Relaxed surfaces of Ga3F9NH4 (P63mc)

Miller indices refer to the conventional cell with roughly a = 7.4 Å, c = 7.6 Å. A slab's termination, or an adsorbate's site, needn't be the most stable one. Unless it was free, the lattice is the bulk crystal's, which may come from another functional.

A (21-31) slab (90 F, 30 Ga, 40 H and 10 N atoms), relaxed in PBEsol with the first 66 atoms held:
170
Lattice="10.6547 0 0 -2.3384 14.7921 0 0 0 26.5051" pbc="T T F"
H 6.994 7.151 10.968
F 8.205 13.139 11.039
F 9.594 5.461 11.104
H 3.066 5.429 11.236
F 0.247 12.599 11.219
Ga 0.297 6.819 11.34
Ga -0.862 14.202 11.343
Ga 4.465 14.195 11.357
F 0.374 1.056 11.486
H 5.795 8.258 11.504
F 1.668 8.174 11.611
F 3.057 0.497 11.676
F 7.043 4.604 11.754
N 6.635 7.7 11.784
H -1.531 10.317 11.95
F 2.222 10.895 11.872
F 8.384 0.339 12.003
F 6.575 11.101 11.962
H 7.369 8.345 12.096
F 1.514 5.49 12.173
Ga 4.185 1.818 12.526
Ga 9.512 1.826 12.512
F 2.716 3.106 12.497
Ga 3.026 9.202 12.529
F 5.701 0.536 12.559
H 6.394 7.057 12.574
N -1.291 10.097 12.944
F 4.575 12.946 12.855
F 0.019 3.299 13.032
H -0.932 9.117 13.021
F -0.507 7.354 13.075
F 3.846 7.553 13.181
H -0.557 10.742 13.257
H 1.797 11.945 13.288
F -0.954 13.825 13.29
F 5.346 3.141 13.359
F 4.397 10.255 13.424
F 8.043 2.601 13.54
H 8.524 10.223 13.556
Ga 1.606 4.197 13.678
Ga 6.933 4.204 13.663
Ga 5.754 11.613 13.66
F 5.831 5.85 13.806
H 0.598 13.051 13.824
F 7.125 12.968 13.931
F 8.514 5.29 13.996
F 1.846 9.398 14.074
N 1.438 12.494 14.105
F 10.018 0.896 14.192
H 6.264 0.319 14.27
F 3.716 1.103 14.283
F 3.187 5.132 14.323
H 2.172 13.139 14.417
F 6.972 10.284 14.494
Ga -1.013 6.612 14.847
Ga 4.315 6.619 14.832
F 8.173 7.9 14.817
Ga -2.172 13.995 14.85
F 0.504 5.33 14.88
H 1.197 11.85 14.895
F 1.716 2.948 15.176
N 6.505 0.098 15.265
H 4.526 13.91 15.341
F 5.476 8.092 15.352
F 4.951 12.147 15.396
F -1.351 12.347 15.502
F 0.424 13.704 6.441
H 6.264 14.555 6.521
F 6.165 5.944 6.887
F 2.183 5.999 7.143
F 1.62 1.134 7.412
F 4.696 9.366 7.351
F 0.168 8.188 7.484
N 6.269 14.79 7.52
F 6.403 1.555 7.595
H 7.695 0.498 7.744
H 9.393 0.641 7.686
H 1.704 4.316 7.663
H 1.417 2.602 7.823
F 7.787 8.369 7.891
Ga 0.397 14.56 7.964
Ga 6.669 7.046 8.111
Ga 1.508 7.282 8.141
H 6.469 13.9 8.06
N 1.284 3.569 8.252
Ga -1.073 10.162 8.328
H 0.272 3.794 8.44
F 7.315 12.522 8.536
F 4.057 0.84 8.704
F 4.307 3.515 8.695
F 9.356 4.269 8.716
F 1.348 13.007 8.746
F 2.734 8.388 8.897
Ga 5.483 2.126 9.048
H 1.796 3.558 9.14
Ga 4.353 9.524 9.071
F 5.282 7.58 9.227
F 3.316 11.077 9.325
F 6.857 3.437 9.44
F -0.76 14.417 9.468
F 7.416 6.095 9.583
F 5.974 10.351 9.554
F 0.716 10.482 9.615
F 1.189 6.257 9.665
F 6.545 0.661 9.984
H 3.979 4.551 9.965
Ga 8.299 4.38 10.189
Ga 7.074 11.82 10.199
Ga 1.756 11.871 10.178
H 4.268 6.195 10.289
F 8.504 10.613 10.345
F 5.538 13.028 10.337
F -0.751 8.025 10.499
N 3.98 5.301 10.727
F 4.794 2.422 10.867
F 2.856 13.258 10.903
F 8.994 2.779 10.961
F 4.201 9.055 10.978
H 4.699 5.012 11.409
F 6.707 3.869 15.496
F 0.181 7.972 15.522
F 1.636 0.151 15.586
H 7.232 0.754 15.576
F 2.856 7.404 15.697
H 5.647 0.221 15.868
Ga 2.912 1.588 16.01
Ga 1.751 8.989 15.992
Ga 7.034 8.979 16.025
F 0.529 10.57 16.041
F 3.29 10.117 16.065
F 4.154 3.04 16.232
H 8.847 3.259 16.331
F 4.894 5.676 16.318
F 7.442 14.186 16.363
F 9.218 6.023 16.517
F 4.126 0.282 16.648
F 8.745 9.782 16.551
H 1.546 4.915 16.885
F 5.969 10.277 16.888
F 2.916 12.581 16.944
Ga -0.992 11.332 17.036
H 9.456 1.918 17.141
N 8.892 2.772 17.235
Ga 5.543 4.018 17.214
Ga 4.365 11.347 17.159
H 7.892 2.557 17.515
F 6.955 7.917 17.487
F 2.034 1.865 17.575
F 6.281 2.396 17.676
H 1.735 3.415 17.662
F 1.784 8.56 17.732
N 1.655 4.462 17.803
F 5.389 12.752 17.911
H 9.329 3.463 17.955
F 6.971 4.942 17.965
H 5.312 7.766 18.042
F 0.225 12.207 18.034
H 3.576 7.938 18.123
F 8.252 11.857 18.07
H 2.562 4.737 18.233
H 0.782 4.645 18.373
F 4.339 4.608 18.514
Ga 1.938 13.641 18.468
Ga 7.134 13.638 18.527
H 4.37 6.472 18.593
N 4.429 7.518 18.56
Ga 8.617 6.191 18.693
F 3.944 10.509 18.676
F 9.881 4.516 18.82
H 4.501 7.916 19.503

A (21-31) slab (90 F, 30 Ga, 40 H and 10 N atoms), relaxed in PBEsol with the first 66 atoms held:
170
Lattice="10.6547 0 0 -2.3384 14.7921 0 0 0 26.5051" pbc="T T F"
H 6.994 7.151 10.968
F 8.205 13.139 11.039
F 9.594 5.461 11.104
H 3.066 5.429 11.236
F 0.247 12.599 11.219
Ga 0.297 6.819 11.34
Ga -0.862 14.202 11.343
Ga 4.465 14.195 11.357
F 0.374 1.056 11.486
H 5.795 8.258 11.504
F 1.668 8.174 11.611
F 3.057 0.497 11.676
F 7.043 4.604 11.754
N 6.635 7.7 11.784
H -1.531 10.317 11.95
F 2.222 10.895 11.872
F 8.384 0.339 12.003
F 6.575 11.101 11.962
H 7.369 8.345 12.096
F 1.514 5.49 12.173
Ga 4.185 1.818 12.526
Ga 9.512 1.826 12.512
F 2.716 3.106 12.497
Ga 3.026 9.202 12.529
F 5.701 0.536 12.559
H 6.394 7.057 12.574
N -1.291 10.097 12.944
F 4.575 12.946 12.855
F 0.019 3.299 13.032
H -0.932 9.117 13.021
F -0.507 7.354 13.075
F 3.846 7.553 13.181
H -0.557 10.742 13.257
H 1.797 11.945 13.288
F -0.954 13.825 13.29
F 5.346 3.141 13.359
F 4.397 10.255 13.424
F 8.043 2.601 13.54
H 8.524 10.223 13.556
Ga 1.606 4.197 13.678
Ga 6.933 4.204 13.663
Ga 5.754 11.613 13.66
F 5.831 5.85 13.806
H 0.598 13.051 13.824
F 7.125 12.968 13.931
F 8.514 5.29 13.996
F 1.846 9.398 14.074
N 1.438 12.494 14.105
F 10.018 0.896 14.192
H 6.264 0.319 14.27
F 3.716 1.103 14.283
F 3.187 5.132 14.323
H 2.172 13.139 14.417
F 6.972 10.284 14.494
Ga -1.013 6.612 14.847
Ga 4.315 6.619 14.832
F 8.173 7.9 14.817
Ga -2.172 13.995 14.85
F 0.504 5.33 14.88
H 1.197 11.85 14.895
F 1.716 2.948 15.176
N 6.505 0.098 15.265
H 4.526 13.91 15.341
F 5.476 8.092 15.352
F 4.951 12.147 15.396
F -1.351 12.347 15.502
F 0.55 13.835 6.418
F 1.781 6.343 6.881
H 1.45 4.574 7.213
H 9.441 0.677 7.289
F 1.643 1.212 7.479
H 1.375 2.833 7.481
F 4.913 9.278 7.457
F 6.397 1.52 7.588
H 7.819 0.696 7.844
F 8.728 9.851 7.815
N 1.288 3.8 7.889
Ga 0.398 14.615 7.964
N 8.82 0.409 8.062
F 0.182 8.208 8.165
H 0.343 3.936 8.337
Ga 1.935 7.43 8.263
H 6.622 14.171 8.252
F 2.453 9.207 8.448
F 4.228 3.386 8.64
H 2.05 3.845 8.579
F 7.333 12.627 8.573
F 1.244 12.921 8.733
F 4.12 0.716 8.807
F 9.378 4.142 8.765
H 9.109 0.937 8.897
F 3.655 7.102 8.857
Ga 5.477 2.098 9.034
Ga 4.259 9.681 9.014
Ga -0.871 9.468 9.129
F 6.83 3.391 9.438
F 3.378 11.31 9.411
F -0.758 14.428 9.48
F 5.964 10.398 9.593
F 1.203 6.373 9.696
F 0.572 10.479 9.742
F 7.425 6.106 9.767
F 6.586 0.665 10.002
H 4 6.075 9.974
H 3.919 4.399 10.096
Ga 8.222 4.485 10.126
Ga 7.067 11.831 10.163
Ga 1.764 11.948 10.207
F 8.584 10.562 10.356
F 5.523 13.034 10.356
F -0.899 8.22 10.57
N 3.933 5.278 10.67
F 4.149 9.003 10.812
F 4.781 2.407 10.873
F 8.955 2.807 11.01
F 2.804 13.351 10.962
H 4.761 5.219 11.278
F 6.694 3.839 15.507
F 0.186 7.965 15.52
F 1.625 0.182 15.582
H 7.205 0.723 15.714
F 2.857 7.396 15.706
H 5.628 0.175 15.836
Ga 2.918 1.596 16.015
H 10.089 2.923 16.049
Ga 1.751 8.993 15.986
Ga 7.04 8.979 16.026
F 3.297 10.112 16.064
F 0.527 10.571 16.056
F 4.143 3.099 16.207
H 8.575 3.664 16.167
F 4.926 5.708 16.323
F 7.485 14.079 16.371
F 9.201 6.043 16.518
F 8.74 9.799 16.531
F 4.112 0.298 16.666
N 9.289 3.109 16.667
H 1.589 5.003 16.899
F 5.962 10.265 16.897
F 2.905 12.578 16.924
H 8.832 2.205 16.966
Ga -0.99 11.351 17.046
Ga 4.369 11.349 17.153
Ga 5.445 4.086 17.266
F 7.866 1.005 17.393
H 9.578 3.674 17.528
F 6.96 7.914 17.484
F 2.059 1.933 17.574
H 1.782 3.497 17.669
F 1.78 8.574 17.731
N 1.685 4.541 17.813
F 7 4.794 17.936
F 5.372 12.741 17.925
H 5.27 7.885 18.03
F 0.259 12.282 17.979
F 5.736 2.46 18.117
H 3.533 8.066 18.125
F 8.304 11.838 18.133
H 2.579 4.834 18.263
H 0.796 4.709 18.368
F 4.289 4.819 18.55
Ga 1.969 13.601 18.459
Ga 7.114 13.721 18.495
N 4.395 7.667 18.569
Ga 8.594 6.146 18.726
H 4.332 6.623 18.651
F 3.909 10.525 18.671
F 9.904 4.56 18.757
Ga 6.807 0.966 19.057
H 4.479 8.118 19.487

A (10-12) slab (72 F, 24 Ga, 32 H and 8 N atoms), relaxed in PBEsol with the first 52 atoms held:
136
Lattice="7.4414 0 0 0 14.9758 0 0 0 27.0658" pbc="T T F"
H 0.858 6.825 11.345
H 6.583 6.825 11.345
F 1.447 12.355 11.589
F 5.995 12.355 11.589
F 3.721 10.936 11.801
H 2.862 13.46 11.85
H 4.579 13.46 11.85
N 0 6.569 11.887
N 3.721 14.057 11.887
H 0 5.545 12.102
F 0 14.626 12.135
Ga 1.875 3.084 12.308
Ga 5.567 3.084 12.308
F 0 3.737 12.257
Ga 1.875 10.558 12.316
Ga 5.567 10.558 12.316
F 3.721 2.451 12.391
F 3.721 6.513 12.505
H 0 7.092 12.77
H 3.721 14.58 12.77
F 0 10.199 12.864
F 2.289 8.801 13.064
F 5.153 8.801 13.064
F 1.447 1.581 13.533
F 5.995 1.581 13.533
F 2.175 4.209 13.868
F 5.267 4.209 13.868
Ga 3.721 7.806 13.944
Ga 0 0.29 13.961
F 2.175 11.384 14.053
F 5.267 11.384 14.053
H 0 9.193 14.374
F 1.432 14.014 14.409
F 6.01 14.014 14.409
H 2.862 1.278 14.627
H 4.579 1.278 14.627
F 2.274 6.809 14.87
F 5.167 6.809 14.87
F 0 5.389 15.082
H 0.858 7.913 15.131
H 6.583 7.913 15.131
N 3.721 1.023 15.168
N 0 8.511 15.168
H 3.721 -0.001 15.384
F 3.721 9.079 15.416
F 3.721 13.167 15.539
Ga 1.846 5.011 15.597
Ga 5.595 5.011 15.597
Ga 1.846 12.513 15.589
Ga 5.595 12.513 15.589
F 0 11.88 15.672
F 0 0.967 15.786
F 4.628 11.786 6.235
H 0.019 5.43 6.331
H 1.611 12.412 6.333
Ga 6.455 11.575 6.628
H 3.278 12.253 6.735
N 2.304 12.526 7.085
N 0.015 5.706 7.318
Ga 3.778 3.811 7.351
H 2.276 13.525 7.4
F 5.253 0.342 7.532
H 0.878 6.314 7.527
H 6.589 6.306 7.522
F 2.144 0.213 7.574
F 1.988 7.311 7.787
F 5.463 7.3 7.784
H 2.005 11.857 7.82
H 0.016 4.854 7.891
F 5.91 10.03 8.02
F 1.549 10.07 8.06
F 2.287 2.846 8.486
F 5.204 2.916 8.583
F 0.017 1.455 8.826
F 3.706 5.235 9.008
Ga 1.857 8.624 9.045
Ga 1.879 1.141 9.081
Ga 5.579 1.152 9.061
Ga 5.589 8.592 9.063
F 0.017 12.304 9.227
F 3.733 8.96 9.279
F 7.44 8.068 9.403
F 3.715 0.864 9.793
F 5.976 14.479 10.035
F 1.473 14.47 10.052
F 2.262 7.119 10.435
F 5.182 7.109 10.437
Ga 7.433 13.405 10.605
Ga 3.714 5.885 10.68
F 1.554 9.696 10.726
F 5.888 9.706 10.713
F 5.898 1.94 10.92
F 1.547 1.959 10.904
H 3.722 14.73 11.073
F 2.336 4.603 11.285
F 5.093 4.599 11.284
H 3.729 1.538 16.06
F 5.974 3.212 16.137
F 3.689 4.651 16.075
H 7.412 9.025 16.063
F 1.348 3.303 16.312
F 2.391 10.992 16.738
F 5.089 11.1 16.736
Ga 7.344 2.352 17.19
F 5.829 5.758 17.242
Ga 3.873 9.68 17.216
F 1.472 13.534 17.186
F 5.766 13.58 17.219
F 1.532 5.841 17.277
F 2.673 8.192 17.533
F 5.419 8.647 17.452
F 5.787 1.336 17.915
H 4.117 4.098 17.942
F 3.566 14.962 18.121
F 1.357 1.414 18.162
F 7.079 3.479 18.584
H 0.962 11.209 18.608
Ga 1.719 7.047 18.742
Ga 1.74 14.634 18.669
Ga 5.452 14.663 18.702
F 0.544 8.493 18.826
H 5.529 4.012 18.864
N 4.473 4.128 18.914
F 3.731 10.189 18.976
F 7.322 14.452 19.139
Ga 5.944 7.43 19.194
H 4.161 5.056 19.297
H 2.373 10.701 19.368
H 4.057 3.366 19.46
N 1.407 11.143 19.534
F 3.248 6.509 19.551
F 0.522 6.141 19.75
H 1.548 12.106 19.929
H 0.83 10.536 20.125
F 2.156 13.649 20.1
F 4.961 14.463 20.365

A (11-21) slab (72 F, 24 Ga, 32 H and 8 N atoms), relaxed in PBEsol with the first 66 atoms held:
136
Lattice="10.6547 0 0 2.8589 10.264 0 0 0 28.9288" pbc="T T F"
F 4.445 8.15 11.318
Ga 5.494 0.137 11.416
Ga 1.586 5.261 11.441
Ga 6.913 5.272 11.428
F 9.44 2.375 11.555
F 10.772 6.522 11.703
H 10.992 1.501 11.9
F 9.57 8.918 11.927
N 1.178 0.894 12.048
F 6.865 1.396 11.986
F 8.075 6.589 12.268
H 1.912 1.452 12.498
F 5.445 5.795 12.605
F 2.748 6.361 12.551
H 0.937 0.089 12.672
H 3.666 3.407 12.801
F 7.419 3.987 12.855
F 11.772 4.167 12.99
Ga 8.223 2.189 13.113
Ga 4.335 7.328 13.087
Ga 9.662 7.318 13.1
F 4.691 0.265 13.227
F 9.043 0.435 13.375
H 4.265 1.995 13.572
F 3.233 8.899 13.599
N 3.906 2.967 13.72
F 5.915 8.311 13.658
F 11.243 8.083 13.94
F 9.594 3.013 14.223
H 4.64 3.525 14.17
H 3.066 2.951 14.344
F 9.772 5.763 14.277
H 6.994 4.69 14.473
F 8.56 8.15 14.527
F 7.043 2.031 14.662
Ga 10.951 4.282 14.759
Ga 7.044 9.406 14.785
Ga 12.371 9.417 14.772
F 4.243 6.52 14.899
F 2.716 0.403 15.047
H 5.795 5.646 15.244
F 1.514 2.799 15.271
F 1.668 5.541 15.33
N 6.635 5.039 15.392
F 10.673 0.47 15.612
H 7.369 5.597 15.841
F 5.346 0.242 15.895
F 10.902 9.94 15.949
H 6.394 4.234 16.016
H 9.123 7.552 16.145
F 12.877 8.132 16.199
F 6.575 8.313 16.334
Ga 1.606 1.199 16.444
Ga 6.933 1.21 16.431
Ga 3.026 6.334 16.457
F 10.148 4.41 16.571
F 3.846 4.581 16.719
F 5.831 2.78 16.943
H 9.723 6.14 16.916
F 8.514 2.192 17.002
N 9.364 7.112 17.064
F 3.187 1.965 17.284
H 10.098 7.67 17.513
F 4.397 7.158 17.567
F 4.575 9.908 17.621
H 8.524 7.096 17.688
F 6.616 1.534 6.533
H 8.986 6.918 6.773
N 9.099 6.947 7.792
F 10.661 9.79 7.918
H 9.913 7.545 7.998
H 9.256 5.956 8.129
Ga 6.876 1.086 8.195
H 8.241 7.436 8.205
F 9.582 4.315 8.261
H 12.194 9.34 8.444
F 4.51 7.817 8.618
F 7.159 8.498 8.589
F 5.394 2.288 8.711
H 3.192 8.703 8.67
F 3.012 3.552 8.754
N 13.043 9.283 9.052
H 10.495 0.004 9.219
F 8.014 2.171 9.184
F 10.608 1.743 9.33
F 6.174 0.099 9.709
Ga 9.607 3.203 9.678
Ga 5.756 8.455 9.76
Ga 4.231 3.122 9.895
H 12.778 8.824 9.931
F 5.087 10.187 9.853
F 2.108 6.185 10.025
F 6.396 6.572 10.226
F 11.08 4.08 10.547
F 8.323 4.546 10.48
F 5.667 3.998 10.721
H 1.568 0.516 11.109
F 4.298 1.637 11.086
F 7.043 9.107 11.158
F 3.109 3.913 11.379
F 11.125 2.045 17.747
F 1.968 6.148 17.97
Ga 9.655 3.239 18.116
Ga 4.349 3.299 18.108
Ga 5.692 8.416 18.095
F 6.859 0.495 18.21
F 8.113 4.507 18.167
F 6.867 6.92 18.547
F 7.09 9.692 18.531
F 5.508 4.696 18.762
H 12.716 9.791 18.994
F 10.666 4.312 19.224
F 5.075 1.973 19.314
F 3.021 3.562 19.325
Ga 5.59 0.161 19.582
F 9.018 2.308 19.605
Ga 7.157 5.286 19.584
F 5.004 8.61 19.788
F 9.394 8.885 19.844
H 3.306 9.005 19.813
N 13.003 9.419 19.907
H 2.39 0.319 20.032
H 2.646 2.013 20.089
Ga 1.764 5.469 20.096
F 8.634 6.196 20.206
H 12.318 8.666 20.211
N 2.485 1.145 20.65
F 11.396 7.397 20.568
H 13.06 10.223 20.591
F 6.792 4.414 21.062
H 3.333 0.963 21.229
H 1.579 1.233 21.191
F 4.993 0.289 21.268
F 10.659 1.248 21.544
Ga 9.643 2.981 21.556
Ga 9.626 7.586 21.603

A (10-11) slab (54 F, 18 Ga, 24 H and 6 N atoms), relaxed in PBEsol with the first 45 atoms held:
102
Lattice="7.4414 0 0 3.7207 9.9839 0 0 0 28.7064" pbc="T T F"
F 7.441 3.401 11.206
H 2.862 2.205 11.32
H 4.579 2.205 11.32
F 5.267 8.276 11.345
F 9.616 8.276 11.345
F 1.447 1.077 11.437
F 5.995 1.077 11.437
H 3.721 3.566 11.821
F 5.995 5.684 11.892
F 8.888 5.684 11.892
F 7.441 9.79 12.104
Ga 7.441 4.605 12.721
Ga 5.595 9.602 12.715
Ga 9.288 9.602 12.715
H 2.862 5.757 13.024
H 4.579 5.757 13.024
F 3.721 9.443 13.35
F 1.432 3.571 13.556
F 6.01 3.571 13.556
N 3.721 5.694 13.62
F 6.01 8.189 13.998
F 8.873 8.189 13.998
F 2.175 0.969 14.083
F 5.267 0.969 14.083
H 3.721 4.798 14.16
F 7.441 5.844 14.222
H 3.721 6.478 14.282
F 3.721 3.141 14.901
H 3.721 8.989 15.107
Ga 1.846 2.541 15.163
Ga 5.595 2.541 15.163
Ga 7.441 7.538 15.157
F 7.441 1.97 15.45
N 3.721 8.606 16.081
F 7.441 9.225 16.129
H 4.579 8.03 16.243
H 10.304 8.03 16.243
F 1.546 4.116 16.267
F 5.895 4.116 16.267
F 5.995 6.901 16.359
F 8.888 6.901 16.359
H 3.721 9.39 16.743
F 2.274 1.524 16.814
F 5.167 1.524 16.814
F 3.721 5.63 17.026
F 6.123 3.982 6.49
Ga 10.475 9.191 7.323
F 5.08 0.221 7.431
Ga 1.577 4.015 7.618
Ga 5.492 3.789 8.086
H 7.588 9.934 8.163
F 3.735 3.597 8.401
H 6.148 8.941 8.549
F 5.253 7.519 8.67
F 9.614 7.65 8.687
H 2.358 0.633 8.756
N 6.705 9.797 8.794
F 1.37 2.361 9.096
F 6.026 2.37 9.103
F 5.984 5.061 9.293
F 9.028 5.106 9.347
F 7.432 0.108 9.353
H 7.018 9.662 9.765
H 3.681 3.147 10.186
Ga 9.307 6.734 10.229
F 7.428 7.193 10.225
Ga 7.471 1.686 10.25
Ga 5.566 6.737 10.263
F 3.741 6.154 10.592
N 3.718 2.78 11.161
Ga 3.7 0.544 17.64
Ga 9.323 5.392 17.633
Ga 5.573 5.409 17.65
F 7.465 5.351 18.118
F 6.118 9.333 18.312
F 8.877 9.499 18.433
F 2.319 4.004 18.751
F 5.113 4.076 18.815
F 5.331 6.835 18.834
F 9.682 6.751 18.924
F 3.726 1.744 19.073
F 3.741 8.848 19.454
Ga 9.346 8.345 19.838
F 7.554 7.76 20.009
Ga 5.663 8.379 19.992
Ga 3.59 3.385 20.18
H 7.476 0.63 20.381
H 7.065 5.121 20.488
F 3.664 5.041 20.849
F 5.884 9.906 20.863
H 0.832 1.905 21.137
H 6.495 1.853 21.076
F 2.142 2.781 21.11
F 5.094 2.79 21.13
N 7.39 1.312 21.15
H 5.906 4.231 21.344
N 6.522 5.087 21.36
H 5.911 5.974 21.412
F 5.244 7.328 21.409
F 9.504 8.917 21.484
H 7.37 0.738 22.001
H 7.178 5.057 22.147
